Relaxed crystal structures

SrZrN2 (R-3m), relaxed in PBE:
{"group": "R-3m", "cell": {"a": 3.383, "c": 17.789}, "sites": [["Sr", "3a", 0, 0, 0], ["Zr", "3b", 0, 0, 0.5], ["N", "6c", 0, 0, 0.2335]]}

NaTaN2 (R-3m), relaxed in PBE:
{"group": "R-3m", "cell": {"a": 3.137, "c": 17.1}, "sites": [["Na", "3a", 0, 0, 0], ["Ta", "3b", 0, 0, 0.5], ["N", "6c", 0, 0, 0.2307]]}

CsTaN2 (I-42d), relaxed in PBE:
{"group": "I-42d", "cell": {"a": 6.262, "c": 8.911}, "sites": [["Ta", "4a", 0, 0, 0], ["Cs", "4b", 0, 0, 0.5], ["N", "8d", 0.0453, 0.25, 0.125]]}

CsNbN2 (I-42d), relaxed in PBE:
{"group": "I-42d", "cell": {"a": 6.244, "c": 8.895}, "sites": [["Nb", "4a", 0, 0, 0], ["Cs", "4b", 0, 0, 0.5], ["N", "8d", 0.0515, 0.25, 0.125]]}

CsNbN2 (Fd-3m), relaxed in PBE:
{"group": "Fd-3m", "origin": 2, "cell": {"a": 8.946}, "sites": [["Nb", "8a", 0.125, 0.125, 0.125], ["Cs", "8b", 0.375, 0.375, 0.375], ["N", "16c", 0, 0, 0]]}

CsNbN2 (P41212), relaxed in PBE:
{"group": "P4_12_12", "cell": {"a": 6.298, "c": 8.793}, "sites": [["Nb", "4a", 0.2705, 0.2705, 0], ["Cs", "4a", 0.7268, 0.7268, 0], ["N", "8b", 0.2478, 0.0444, 0.1503]]}
